Relaxed structures from a DFT study of B in place of Al at the 180° domain wall on (11-20) in wurtzite AlN

They can include metastable forms and reference structures, such as a clean host or a free molecule. Learned potentials proposed many of the starting structures, and made any amorphous part.

The defect with the wall at one place (Al119BN120), relaxed in r2SCAN+rVV10:
240
Lattice="9.9454 0 0 0 10.7515 0 -0.0003 2.6871 23.3518" pbc="T T T"
N 2.794 2.965 0.818
Al 4.71 2.979 0.823
N 7.767 2.965 0.818
Al 9.683 2.978 0.823
N 0.307 4.745 0.818
Al 2.223 4.731 0.823
N 5.281 4.744 0.817
Al 7.197 4.731 0.822
N 2.794 8.341 0.818
N 7.767 8.34 0.816
Al 4.71 8.355 0.822
Al 9.683 8.354 0.822
N 0.307 10.121 0.823
Al 2.223 10.107 0.826
N 5.281 10.12 0.819
Al 7.198 10.107 0.824
Al 4.696 0.273 2.349
Al 2.209 2.061 2.349
Al 7.183 2.06 2.349
Al 4.696 5.649 2.347
Al 9.669 5.649 2.349
Al 2.209 7.437 2.349
Al 7.183 7.437 2.347
N 2.803 0.273 2.358
N 7.778 0.273 2.356
Al 9.669 0.273 2.356
N 0.318 2.061 2.355
N 5.291 2.06 2.353
N 2.804 5.65 2.353
N 7.777 5.649 2.353
N 0.317 7.438 2.356
N 5.291 7.436 2.352
N 2.8 2.958 3.905
Al 4.699 2.959 3.907
N 7.772 2.957 3.907
Al 9.671 2.959 3.91
N 0.313 4.754 3.908
Al 2.212 4.752 3.907
N 5.286 4.752 3.904
Al 7.185 4.75 3.907
N 2.799 8.334 3.907
Al 4.698 8.335 3.906
N 7.772 8.333 3.906
Al 9.67 8.336 3.913
N 0.312 10.13 3.921
Al 2.21 10.127 3.914
N 5.285 10.129 3.907
Al 7.185 10.127 3.911
N 0.312 2.066 5.465
Al 2.211 2.066 5.461
N 5.287 2.062 5.459
Al 7.186 2.063 5.463
N 2.799 5.649 5.459
Al 4.698 5.646 5.458
N 7.773 5.646 5.46
Al 9.671 5.65 5.464
N 0.312 7.444 5.47
Al 2.211 7.442 5.464
N 5.285 7.439 5.458
Al 7.184 7.439 5.46
N 2.794 11.022 5.471
Al 4.696 11.021 5.462
N 7.774 11.021 5.466
Al 9.672 11.022 5.485
N 2.804 2.962 7.011
Al 4.702 2.959 7.012
N 7.77 2.958 7.02
Al 9.668 2.964 7.016
N 0.314 4.761 7.022
Al 2.212 4.755 7.013
N 5.287 4.752 7.011
Al 7.186 4.751 7.013
N 2.797 8.335 7.018
Al 4.696 8.333 7.011
N 7.767 8.331 7.016
Al 9.665 8.337 7.028
Al 2.206 10.126 7.029
N 5.281 10.127 7.015
Al 7.182 10.126 7.017
N 0.307 10.129 7.061
N 0.324 2.055 8.55
Al 2.206 2.059 8.558
N 5.291 2.056 8.567
Al 7.188 2.058 8.581
Al 4.697 5.644 8.569
N 7.778 5.645 8.569
N 2.803 5.66 8.566
Al 9.668 5.652 8.587
Al 2.203 7.449 8.579
N 5.286 7.432 8.564
Al 7.181 7.432 8.574
N 0.311 7.46 8.596
N 2.787 11.023 8.589
Al 4.682 11.022 8.571
N 7.774 11.024 8.568
Al 9.663 11.036 8.632
N 7.813 2.945 10.116
Al 9.73 2.919 10.105
N 2.775 2.966 10.086
Al 4.686 2.966 10.091
N 0.308 4.711 10.102
Al 2.22 4.731 10.084
N 5.288 4.721 10.089
Al 7.211 4.705 10.094
N 7.765 8.347 10.093
N 2.772 8.37 10.107
Al 4.692 8.359 10.082
Al 9.679 8.405 10.131
Al 2.162 10.133 10.134
N 5.264 10.114 10.086
Al 7.183 10.102 10.086
N 0.263 10.217 10.27
N 9.865 1.83 11.704
Al 2.835 2.037 11.722
N 4.753 2.028 11.718
Al 7.923 1.972 11.72
N 7.296 5.649 11.716
Al 0.41 5.656 11.722
N 2.326 5.655 11.717
Al 5.383 5.66 11.717
Al 2.895 7.417 11.726
N 4.809 7.424 11.71
Al 7.866 7.41 11.719
N 9.779 7.416 11.716
B 0.492 11.05 11.73
Al 5.372 11.039 11.718
N 7.253 11.021 11.707
N 2.134 11.059 11.766
N 9.852 10.225 13.054
Al 0.428 2.898 13.219
Al 5.397 2.942 13.222
N 7.3 2.935 13.218
Al 2.911 4.743 13.24
N 4.805 4.733 13.241
Al 7.884 4.726 13.229
N 9.774 4.7 13.223
N 2.313 8.34 13.243
Al 5.396 8.347 13.23
Al 0.432 8.377 13.191
N 7.298 8.357 13.234
Al 2.865 10.134 13.238
N 4.759 10.123 13.227
Al 7.931 10.14 13.181
N 2.308 2.965 13.252
Al 0.428 11.035 14.732
Al 2.915 2.062 14.795
N 4.815 2.057 14.788
Al 7.88 2.053 14.787
N 9.774 2.061 14.79
Al 0.419 5.645 14.77
N 2.318 5.648 14.788
Al 5.399 5.643 14.787
N 7.3 5.642 14.78
Al 2.909 7.438 14.789
N 4.811 7.437 14.783
Al 7.883 7.442 14.779
N 9.783 7.46 14.755
N 2.319 11.028 14.798
Al 5.398 11.013 14.774
N 7.307 11.006 14.759
Al 0.424 2.96 16.334
N 2.323 2.96 16.343
Al 5.396 2.956 16.34
N 7.294 2.956 16.336
N 4.808 4.75 16.34
Al 7.883 4.75 16.337
Al 2.908 4.752 16.34
N 9.781 4.756 16.331
Al 0.425 8.334 16.323
N 2.323 8.334 16.34
Al 5.397 8.33 16.338
N 7.295 8.329 16.336
Al 2.91 10.126 16.339
N 4.812 10.124 16.334
Al 7.883 10.122 16.322
N 9.783 10.127 16.294
Al 2.909 2.062 17.895
N 4.808 2.061 17.894
Al 7.883 2.061 17.89
N 9.781 2.063 17.888
Al 0.423 5.647 17.889
N 2.321 5.646 17.895
Al 5.396 5.644 17.894
N 7.295 5.644 17.892
Al 2.909 7.438 17.894
N 4.808 7.437 17.893
Al 7.882 7.438 17.89
N 9.782 7.442 17.883
Al 0.421 11.02 17.87
N 2.32 11.02 17.891
Al 5.398 11.019 17.889
N 7.298 11.018 17.881
Al 0.423 2.957 19.443
N 2.321 2.956 19.45
Al 5.396 2.957 19.446
N 7.295 2.955 19.446
Al 2.909 4.749 19.447
Al 7.882 4.748 19.445
N 4.808 4.75 19.449
N 9.781 4.752 19.445
Al 0.423 8.335 19.439
N 2.321 8.332 19.448
Al 5.396 8.333 19.445
N 7.295 8.331 19.445
Al 2.908 10.126 19.444
N 4.809 10.127 19.445
Al 7.883 10.125 19.438
N 9.781 10.128 19.433
Al 0.425 5.648 21.003
N 2.317 5.648 21.001
Al 5.398 5.647 21.006
N 7.29 5.648 21
Al 2.911 7.435 21.005
N 4.803 7.435 21
Al 7.884 7.435 21.003
N 9.776 7.436 20.996
Al 0.424 11.023 20.997
N 2.316 11.024 20.999
Al 5.398 11.023 21.003
N 7.29 11.023 20.995
Al 2.911 12.811 21.007
N 4.803 12.81 21.001
Al 7.884 12.81 21.004
N 9.776 12.811 20.999
Al 0.41 2.977 22.532
N 2.326 2.963 22.538
Al 5.384 2.977 22.531
N 7.3 2.963 22.535
Al 2.896 4.729 22.531
N 4.813 4.743 22.536
Al 7.87 4.729 22.53
N 9.786 4.743 22.535
N 2.326 8.34 22.535
N 7.3 8.34 22.534
Al 0.41 8.354 22.528
Al 5.384 8.354 22.529
Al 2.896 10.106 22.53
N 4.813 10.119 22.534
Al 7.87 10.106 22.527
N 9.786 10.12 22.532

The defect with the wall at one place (Al119BN120), relaxed in r2SCAN+rVV10:
240
Lattice="9.9454 0 0 0 10.7515 0 -0.0003 2.6871 23.3518" pbc="T T T"
N 2.8 2.965 0.821
Al 4.717 2.978 0.825
N 7.774 2.965 0.819
Al 9.69 2.978 0.826
N 0.314 4.745 0.819
Al 2.23 4.731 0.825
N 5.287 4.744 0.819
Al 7.204 4.731 0.824
N 2.8 8.341 0.82
N 7.774 8.341 0.818
Al 4.716 8.354 0.824
Al 9.69 8.354 0.824
N 0.314 10.12 0.824
Al 2.23 10.106 0.827
N 5.287 10.12 0.821
Al 7.204 10.106 0.825
Al 7.189 2.06 2.349
Al 4.702 5.648 2.349
Al 7.189 7.436 2.349
N 2.81 0.272 2.36
Al 4.702 0.272 2.352
N 7.784 0.273 2.356
Al 9.676 0.272 2.358
N 0.324 2.06 2.357
Al 2.216 2.06 2.352
N 5.297 2.059 2.355
N 2.81 5.649 2.355
N 7.784 5.649 2.354
Al 9.675 5.649 2.351
N 0.324 7.437 2.357
Al 2.216 7.436 2.351
N 5.297 7.436 2.354
N 2.805 2.955 3.909
Al 4.705 2.958 3.909
N 7.779 2.957 3.906
Al 9.677 2.958 3.912
Al 2.218 4.749 3.91
Al 7.191 4.75 3.908
N 0.319 4.752 3.91
N 5.292 4.751 3.906
N 2.805 8.332 3.909
Al 4.704 8.334 3.909
N 7.779 8.333 3.906
Al 9.677 8.335 3.914
N 0.319 10.129 3.922
Al 2.218 10.125 3.916
N 5.292 10.128 3.91
Al 7.192 10.126 3.911
N 0.319 2.063 5.468
Al 2.217 2.062 5.465
N 5.292 2.061 5.461
Al 7.191 2.062 5.46
N 2.805 5.644 5.463
Al 4.704 5.645 5.46
N 7.779 5.647 5.46
Al 9.677 5.648 5.466
N 0.318 7.442 5.471
Al 2.217 7.438 5.464
N 5.292 7.438 5.462
Al 7.191 7.439 5.46
N 2.802 11.018 5.474
Al 4.702 11.02 5.466
N 7.78 11.02 5.464
Al 9.679 11.02 5.485
N 2.805 2.956 7.019
Al 4.704 2.956 7.016
N 7.777 2.96 7.012
Al 9.676 2.96 7.021
N 0.319 4.756 7.023
Al 2.217 4.75 7.018
N 5.292 4.75 7.015
Al 7.192 4.753 7.014
N 2.805 8.329 7.019
Al 4.703 8.331 7.017
N 7.777 8.334 7.014
Al 9.675 8.334 7.032
Al 2.216 10.122 7.033
N 5.288 10.124 7.021
Al 7.189 10.127 7.016
N 0.317 10.127 7.061
N 0.325 2.06 8.565
Al 2.219 2.053 8.568
N 5.285 2.057 8.567
Al 7.184 2.062 8.56
N 2.8 5.642 8.575
Al 4.7 5.643 8.568
N 7.782 5.648 8.567
Al 9.681 5.645 8.585
Al 2.216 7.442 8.575
N 5.289 7.437 8.572
Al 7.19 7.439 8.566
N 0.317 7.459 8.6
N 2.792 11.006 8.596
Al 4.702 11.013 8.581
N 7.781 11.028 8.557
Al 9.671 11.035 8.623
N 2.799 2.934 10.137
Al 4.702 2.942 10.133
Al 9.672 2.898 10.136
N 7.791 2.964 10.103
N 0.325 4.7 10.132
Al 2.215 4.726 10.126
N 5.294 4.733 10.114
Al 7.188 4.743 10.115
Al 4.704 8.347 10.125
N 7.786 8.34 10.112
N 2.801 8.357 10.121
N 5.34 10.123 10.128
Al 7.235 10.133 10.116
Al 9.667 8.377 10.164
Al 2.167 10.14 10.174
N 0.246 10.225 10.301
Al 2.176 1.971 11.636
N 5.346 2.028 11.636
Al 7.265 2.037 11.633
N 2.803 5.649 11.639
Al 4.716 5.66 11.638
N 7.774 5.655 11.638
Al 9.69 5.656 11.633
N 0.321 7.416 11.639
Al 2.234 7.41 11.636
N 5.29 7.424 11.645
Al 7.205 7.417 11.629
N 2.846 11.021 11.648
Al 4.727 11.039 11.637
B 9.606 11.049 11.626
N 7.965 11.058 11.588
N 0.233 1.829 11.652
N 9.836 10.217 13.085
N 2.287 2.944 13.239
Al 0.42 8.405 13.223
N 7.328 8.369 13.248
Al 7.938 10.133 13.221
Al 0.37 2.919 13.251
Al 5.413 2.966 13.264
N 7.325 2.966 13.269
Al 2.889 4.705 13.261
N 4.812 4.721 13.266
Al 7.879 4.731 13.271
N 9.791 4.711 13.253
N 2.335 8.347 13.262
Al 5.408 8.359 13.273
Al 2.917 10.102 13.269
N 4.835 10.114 13.269
Al 0.436 11.036 14.723
Al 2.912 2.057 14.774
N 4.809 2.056 14.788
Al 7.893 2.059 14.797
N 9.775 2.054 14.805
N 2.321 5.645 14.785
Al 5.402 5.644 14.786
Al 0.431 5.652 14.768
N 7.297 5.66 14.789
Al 2.919 7.432 14.781
N 4.814 7.432 14.79
Al 7.897 7.449 14.776
N 9.788 7.46 14.758
N 2.325 11.023 14.787
Al 5.418 11.022 14.784
N 7.313 11.023 14.766
Al 0.431 2.964 16.34
N 2.33 2.957 16.335
Al 5.397 2.959 16.343
N 7.296 2.961 16.344
Al 2.914 4.751 16.342
N 4.813 4.752 16.344
Al 7.888 4.755 16.342
N 9.786 4.761 16.333
Al 0.435 8.337 16.327
N 2.333 8.331 16.339
Al 5.404 8.333 16.343
N 7.303 8.335 16.336
Al 2.917 10.126 16.338
N 4.819 10.127 16.34
Al 7.894 10.126 16.326
N 9.793 10.129 16.293
Al 2.914 2.062 17.892
N 4.813 2.062 17.896
Al 7.889 2.065 17.895
N 9.787 2.065 17.891
Al 0.428 5.649 17.891
N 2.327 5.646 17.895
Al 5.401 5.646 17.897
N 7.3 5.648 17.896
Al 2.916 7.439 17.894
N 4.815 7.439 17.896
Al 7.889 7.442 17.891
N 9.788 7.444 17.884
Al 0.428 11.022 17.87
N 2.326 11.02 17.889
Al 5.404 11.021 17.893
N 7.306 11.021 17.884
Al 0.429 2.958 19.446
N 2.328 2.956 19.448
Al 5.401 2.958 19.448
N 7.3 2.957 19.45
Al 2.915 4.75 19.448
Al 7.888 4.751 19.448
N 9.787 4.753 19.447
Al 0.43 8.336 19.441
N 2.328 8.333 19.449
Al 5.402 8.335 19.448
N 7.301 8.334 19.447
Al 2.915 10.127 19.444
N 4.815 10.128 19.448
Al 7.89 10.127 19.441
N 9.788 10.13 19.434
N 4.814 4.752 19.451
Al 0.431 5.649 21.006
N 2.323 5.649 21.002
Al 5.404 5.648 21.008
N 7.296 5.649 21.002
Al 2.917 7.436 21.006
N 4.809 7.436 21.002
Al 7.891 7.437 21.005
N 9.783 7.437 20.997
Al 0.431 11.024 20.999
N 2.323 11.024 20.999
Al 5.404 11.024 21.006
N 7.297 11.024 20.997
Al 2.917 12.811 21.007
N 4.809 12.811 21.003
Al 7.891 12.812 21.007
N 9.782 12.812 21.001
Al 0.417 2.977 22.534
N 2.333 2.964 22.539
Al 5.39 2.978 22.533
N 7.306 2.964 22.538
Al 2.903 4.73 22.533
N 4.819 4.743 22.538
Al 7.876 4.73 22.532
N 9.793 4.744 22.537
N 2.333 8.34 22.537
N 7.306 8.341 22.536
Al 0.417 8.354 22.53
Al 5.39 8.354 22.532
Al 2.902 10.106 22.531
N 4.819 10.12 22.536
Al 7.877 10.106 22.529
N 9.793 10.12 22.533

The defect with the wall at one place (Al119BN120), relaxed in r2SCAN+rVV10:
240
Lattice="9.9454 0 0 0 10.7515 0 -0.0003 2.6871 23.3518" pbc="T T T"
N 2.8 2.965 0.82
Al 4.716 2.978 0.825
N 7.774 2.966 0.82
Al 9.689 2.978 0.826
N 0.314 4.745 0.82
Al 2.23 4.731 0.825
N 5.287 4.744 0.819
Al 7.203 4.731 0.825
N 2.8 8.341 0.819
N 7.774 8.341 0.819
Al 4.716 8.354 0.824
Al 9.69 8.354 0.825
N 0.314 10.12 0.824
Al 2.23 10.107 0.827
N 5.287 10.119 0.821
Al 7.203 10.107 0.827
Al 7.19 2.061 2.35
Al 4.703 5.649 2.349
Al 7.19 7.437 2.35
N 2.811 0.273 2.358
Al 4.703 0.272 2.352
N 7.785 0.273 2.357
Al 9.676 0.273 2.358
N 0.325 2.06 2.357
Al 2.216 2.06 2.351
N 5.298 2.06 2.354
N 2.811 5.649 2.354
N 7.784 5.65 2.354
Al 9.676 5.649 2.351
N 0.325 7.437 2.357
Al 2.217 7.437 2.35
N 5.298 7.436 2.354
N 2.807 2.957 3.908
Al 4.706 2.958 3.908
N 7.781 2.957 3.906
Al 9.679 2.958 3.911
N 0.321 4.753 3.909
Al 2.22 4.75 3.909
N 5.294 4.752 3.905
Al 7.193 4.751 3.908
N 2.807 8.333 3.907
Al 4.706 8.335 3.909
N 7.781 8.333 3.907
Al 9.679 8.336 3.914
N 0.321 10.129 3.921
Al 2.219 10.126 3.914
N 5.294 10.128 3.909
Al 7.194 10.127 3.912
N 0.322 2.064 5.466
Al 2.22 2.063 5.463
N 5.295 2.062 5.46
Al 7.194 2.062 5.46
N 2.808 5.646 5.461
Al 4.707 5.646 5.46
N 7.781 5.647 5.46
Al 9.679 5.649 5.465
N 0.321 7.443 5.47
Al 2.22 7.44 5.463
N 5.295 7.439 5.46
Al 7.194 7.44 5.462
N 2.805 11.02 5.47
Al 4.706 11.021 5.465
N 7.783 11.021 5.466
Al 9.682 11.021 5.484
N 2.809 2.959 7.015
Al 4.707 2.959 7.013
N 7.781 2.96 7.012
Al 9.68 2.961 7.018
N 0.322 4.758 7.021
Al 2.22 4.752 7.016
N 5.295 4.752 7.013
Al 7.194 4.753 7.014
N 2.809 8.332 7.016
Al 4.707 8.333 7.014
N 7.781 8.334 7.016
Al 9.678 8.335 7.03
Al 2.221 10.124 7.028
N 5.294 10.126 7.018
Al 7.195 10.127 7.02
N 0.322 10.128 7.058
N 0.33 2.061 8.561
Al 2.224 2.058 8.566
N 5.291 2.059 8.563
Al 7.19 2.062 8.561
N 2.804 5.646 8.572
Al 4.705 5.645 8.568
N 7.785 5.647 8.568
Al 9.683 5.645 8.585
Al 2.221 7.444 8.574
N 5.294 7.438 8.569
Al 7.195 7.44 8.57
N 0.322 7.457 8.596
N 2.803 11.013 8.585
Al 4.713 11.015 8.578
N 7.787 11.027 8.565
Al 9.677 11.035 8.621
N 2.801 2.94 10.131
Al 4.712 2.945 10.123
Al 9.677 2.9 10.125
N 7.788 2.952 10.108
N 0.321 4.709 10.13
Al 2.22 4.735 10.118
N 5.294 4.74 10.115
Al 7.195 4.742 10.113
Al 4.712 8.348 10.116
N 7.787 8.332 10.12
N 2.802 8.355 10.119
Al 2.185 10.146 10.149
N 5.345 10.131 10.124
Al 7.255 10.134 10.13
Al 9.677 8.37 10.154
N 0.258 10.223 10.288
N 0.263 1.849 11.66
Al 2.181 2.007 11.663
N 5.349 2.038 11.659
Al 7.251 2.036 11.662
N 2.815 5.648 11.661
Al 4.705 5.644 11.667
N 7.784 5.648 11.661
Al 9.675 5.635 11.668
N 0.333 7.421 11.663
Al 2.221 7.434 11.666
N 5.295 7.432 11.662
Al 7.186 7.434 11.666
N 2.856 11.022 11.657
Al 4.726 11.02 11.663
N 7.998 11.028 11.659
B 9.647 11.02 11.665
N 0.248 10.229 13.01
Al 9.687 8.399 13.139
Al 2.191 10.124 13.134
N 2.793 2.941 13.169
Al 9.687 2.916 13.164
Al 4.722 2.959 13.173
N 7.779 2.962 13.19
N 0.319 4.694 13.172
Al 2.233 4.71 13.175
N 5.287 4.728 13.19
Al 7.204 4.721 13.182
N 7.784 8.347 13.18
N 2.791 8.366 13.186
Al 4.722 8.372 13.181
N 5.351 10.12 13.168
Al 7.28 10.126 13.17
Al 2.891 2.023 14.811
N 4.809 2.04 14.814
Al 7.877 2.053 14.829
N 9.786 2.06 14.823
Al 0.414 5.663 14.799
N 2.329 5.65 14.804
Al 5.389 5.668 14.817
N 7.309 5.66 14.812
Al 2.896 7.42 14.812
N 4.812 7.431 14.808
Al 7.889 7.424 14.809
N 9.81 7.45 14.783
N 2.291 11.012 14.787
Al 5.414 11.037 14.808
N 7.325 11.038 14.818
Al 0.376 11.052 14.759
Al 0.43 2.964 16.34
N 2.321 2.957 16.339
Al 5.394 2.958 16.339
Al 2.914 4.746 16.335
N 4.805 4.747 16.344
Al 7.888 4.753 16.341
N 9.78 4.754 16.339
Al 0.433 8.336 16.331
N 2.322 8.333 16.345
Al 5.401 8.335 16.335
N 7.295 8.337 16.34
Al 2.906 10.121 16.32
N 4.803 10.123 16.331
Al 7.892 10.122 16.341
N 9.781 10.122 16.313
N 7.287 2.968 16.35
Al 2.911 2.06 17.896
N 4.809 2.062 17.897
Al 7.883 2.063 17.9
N 9.782 2.064 17.893
Al 0.426 5.648 17.895
N 2.325 5.643 17.893
Al 5.398 5.646 17.898
N 7.297 5.647 17.898
Al 2.914 7.437 17.897
N 4.812 7.439 17.894
Al 7.884 7.439 17.896
N 9.783 7.442 17.889
Al 0.426 11.022 17.878
N 2.324 11.018 17.884
Al 5.395 11.02 17.891
N 7.296 11.02 17.893
Al 0.425 2.957 19.448
N 2.324 2.955 19.449
Al 5.398 2.957 19.449
Al 2.912 4.749 19.447
Al 7.885 4.751 19.449
N 9.784 4.752 19.449
Al 0.426 8.335 19.444
N 2.324 8.332 19.449
Al 5.399 8.334 19.447
N 7.298 8.334 19.45
Al 2.91 10.125 19.441
N 4.81 10.127 19.447
Al 7.885 10.127 19.446
N 9.785 10.129 19.439
N 7.297 2.957 19.453
N 4.81 4.751 19.451
Al 0.429 5.648 21.007
N 2.321 5.648 21.002
Al 5.402 5.648 21.008
N 7.293 5.649 21.004
Al 2.915 7.436 21.007
N 4.807 7.435 21.002
Al 7.888 7.436 21.007
N 9.78 7.436 21
Al 0.429 11.024 21.002
N 2.321 11.023 20.998
Al 5.401 11.023 21.005
N 7.293 11.024 21.002
Al 2.915 12.811 21.008
N 4.806 12.81 21.003
Al 7.888 12.812 21.009
N 9.779 12.811 21.003
Al 0.415 2.977 22.535
N 2.331 2.964 22.538
Al 5.388 2.977 22.534
N 7.304 2.965 22.539
Al 2.901 4.729 22.533
N 4.817 4.743 22.538
Al 7.875 4.73 22.533
N 9.791 4.743 22.538
N 2.331 8.34 22.537
N 7.305 8.341 22.537
Al 0.416 8.354 22.531
Al 5.388 8.354 22.532
Al 2.901 10.106 22.53
N 4.817 10.119 22.536
Al 7.875 10.106 22.532
N 9.791 10.12 22.535

The defect with the wall at one place (Al119BN120), relaxed in r2SCAN+rVV10:
240
Lattice="9.9454 0 0 0 10.7515 0 -0.0003 2.6871 23.3518" pbc="T T T"
N 2.8 2.965 0.821
Al 4.716 2.979 0.825
N 7.774 2.965 0.82
Al 9.69 2.978 0.826
N 0.314 4.745 0.82
Al 2.23 4.731 0.825
N 5.287 4.744 0.819
Al 7.203 4.731 0.824
N 2.8 8.341 0.819
N 7.774 8.341 0.819
Al 4.716 8.354 0.824
Al 9.69 8.354 0.825
N 0.314 10.12 0.824
Al 2.23 10.107 0.827
N 5.287 10.12 0.821
Al 7.204 10.107 0.826
Al 7.19 2.06 2.349
Al 4.703 5.649 2.349
Al 7.19 7.437 2.349
N 2.81 0.273 2.358
Al 4.703 0.273 2.352
N 7.784 0.273 2.357
Al 9.676 0.273 2.358
N 0.325 2.06 2.357
Al 2.216 2.06 2.351
N 5.298 2.06 2.354
N 2.811 5.649 2.354
N 7.784 5.65 2.354
Al 9.676 5.649 2.351
N 0.325 7.437 2.357
Al 2.216 7.437 2.35
N 5.298 7.436 2.354
N 2.807 2.957 3.908
Al 4.706 2.958 3.908
N 7.78 2.957 3.906
Al 9.678 2.958 3.911
N 0.32 4.753 3.909
Al 2.219 4.75 3.909
N 5.293 4.752 3.905
Al 7.192 4.75 3.908
N 2.807 8.333 3.907
Al 4.706 8.335 3.908
N 7.78 8.333 3.906
Al 9.678 8.336 3.914
N 0.32 10.129 3.921
Al 2.219 10.126 3.915
N 5.293 10.128 3.909
Al 7.193 10.127 3.912
N 0.321 2.064 5.465
Al 2.219 2.063 5.463
N 5.294 2.062 5.46
Al 7.193 2.062 5.46
N 2.807 5.646 5.461
Al 4.706 5.646 5.459
N 7.78 5.647 5.46
Al 9.678 5.649 5.464
N 0.32 7.443 5.47
Al 2.219 7.439 5.462
N 5.294 7.439 5.46
Al 7.193 7.44 5.46
N 2.804 11.02 5.47
Al 4.705 11.021 5.465
N 7.782 11.021 5.466
Al 9.681 11.021 5.484
N 2.808 2.959 7.016
Al 4.706 2.959 7.013
N 7.78 2.96 7.012
Al 9.678 2.961 7.018
N 0.321 4.758 7.021
Al 2.218 4.752 7.015
N 5.294 4.752 7.013
Al 7.193 4.753 7.013
N 2.808 8.332 7.015
Al 4.706 8.333 7.014
N 7.779 8.334 7.015
Al 9.677 8.336 7.029
Al 2.22 10.124 7.028
N 5.293 10.126 7.019
Al 7.193 10.126 7.019
N 0.32 10.129 7.058
N 0.329 2.061 8.561
Al 2.223 2.058 8.566
N 5.29 2.059 8.563
Al 7.188 2.061 8.56
N 2.803 5.647 8.571
Al 4.703 5.645 8.566
N 7.783 5.646 8.567
Al 9.682 5.645 8.584
Al 2.219 7.444 8.573
N 5.292 7.438 8.568
Al 7.194 7.439 8.569
N 0.32 7.459 8.595
N 2.801 11.013 8.586
Al 4.711 11.015 8.578
N 7.786 11.027 8.564
Al 9.675 11.036 8.621
N 2.8 2.941 10.131
Al 4.711 2.944 10.124
Al 9.676 2.899 10.127
N 7.786 2.951 10.107
N 0.321 4.707 10.128
Al 2.219 4.736 10.12
N 5.293 4.739 10.113
Al 7.193 4.74 10.113
Al 4.711 8.348 10.116
N 7.786 8.332 10.118
N 2.8 8.357 10.117
N 5.343 10.131 10.125
Al 7.254 10.134 10.13
Al 9.675 8.371 10.156
Al 2.183 10.148 10.154
N 0.254 10.225 10.29
N 0.255 1.853 11.66
Al 2.182 2.01 11.659
N 5.343 2.043 11.662
Al 7.254 2.037 11.659
N 2.809 5.644 11.662
Al 4.706 5.643 11.659
N 7.778 5.641 11.661
Al 9.676 5.633 11.659
N 0.327 7.423 11.66
Al 2.222 7.436 11.658
N 5.29 7.436 11.661
Al 7.188 7.432 11.659
N 2.848 11.019 11.661
Al 4.723 11.02 11.659
N 7.989 11.02 11.659
B 9.646 11.019 11.655
N 0.257 10.218 13.025
N 2.804 2.943 13.189
Al 4.707 2.946 13.201
Al 9.672 2.902 13.198
N 7.789 2.956 13.212
N 0.324 4.705 13.191
Al 2.216 4.732 13.206
N 5.297 4.736 13.208
Al 7.19 4.739 13.212
N 7.79 8.336 13.2
N 2.804 8.359 13.201
Al 4.707 8.35 13.208
Al 9.673 8.373 13.167
Al 2.178 10.143 13.169
N 5.346 10.127 13.194
Al 7.248 10.132 13.191
Al 2.233 2.034 14.73
Al 7.195 2.042 14.733
N 0.322 2.05 14.738
N 5.279 2.051 14.739
N 2.794 5.653 14.73
Al 4.713 5.666 14.729
N 7.778 5.656 14.731
Al 9.694 5.667 14.711
Al 2.231 7.423 14.72
N 5.286 7.431 14.732
Al 7.206 7.421 14.726
N 0.314 7.452 14.703
N 2.788 11.014 14.716
Al 4.718 11.033 14.717
N 7.777 11.037 14.731
Al 9.682 11.053 14.67
N 9.805 10.122 16.324
Al 0.419 2.98 16.366
N 2.336 2.964 16.364
Al 5.385 2.98 16.373
N 7.301 2.97 16.366
Al 2.9 4.731 16.371
N 4.815 4.745 16.367
Al 7.881 4.733 16.367
N 9.798 4.749 16.357
N 2.331 8.335 16.363
N 7.307 8.346 16.363
Al 0.416 8.353 16.357
Al 5.391 8.355 16.369
Al 2.898 10.101 16.361
N 4.813 10.118 16.359
Al 7.887 10.109 16.359
Al 2.917 2.058 17.894
Al 7.889 2.062 17.892
N 9.781 2.06 17.894
N 2.322 5.649 17.901
Al 5.404 5.649 17.895
Al 0.43 5.65 17.892
N 7.296 5.651 17.897
Al 2.917 7.435 17.893
N 4.809 7.436 17.898
Al 7.889 7.438 17.892
N 9.781 7.438 17.891
Al 0.43 11.023 17.873
N 2.321 11.023 17.892
Al 5.404 11.023 17.888
N 7.298 11.024 17.89
N 4.808 12.81 17.901
Al 0.427 2.958 19.449
Al 7.887 4.75 19.45
N 9.785 4.753 19.448
Al 0.428 8.336 19.445
N 2.326 8.332 19.45
N 7.299 8.333 19.45
Al 2.914 10.125 19.446
N 4.813 10.129 19.447
Al 7.887 10.126 19.446
N 9.786 10.13 19.438
N 2.326 2.955 19.451
Al 5.401 2.958 19.452
N 7.299 2.956 19.451
Al 2.914 4.748 19.451
N 4.813 4.752 19.451
Al 5.401 8.335 19.45
Al 0.43 5.648 21.007
N 2.322 5.648 21.004
Al 5.403 5.648 21.008
N 7.295 5.649 21.003
Al 2.916 7.436 21.007
N 4.808 7.435 21.003
Al 7.889 7.437 21.006
N 9.781 7.436 21
Al 0.43 11.023 21.001
N 2.321 11.024 21
Al 5.403 11.024 21.006
N 7.295 11.024 21
Al 2.916 12.811 21.008
N 4.808 12.811 21.005
Al 7.889 12.812 21.008
N 9.781 12.811 21.003
Al 0.416 2.977 22.535
N 2.332 2.964 22.54
Al 5.389 2.978 22.534
N 7.305 2.965 22.539
Al 2.902 4.729 22.534
N 4.818 4.743 22.538
Al 7.876 4.73 22.533
N 9.792 4.743 22.538
N 2.332 8.341 22.538
N 7.305 8.341 22.537
Al 0.416 8.354 22.532
Al 5.389 8.354 22.532
Al 2.902 10.106 22.531
N 4.818 10.119 22.537
Al 7.876 10.106 22.531
N 9.792 10.12 22.535
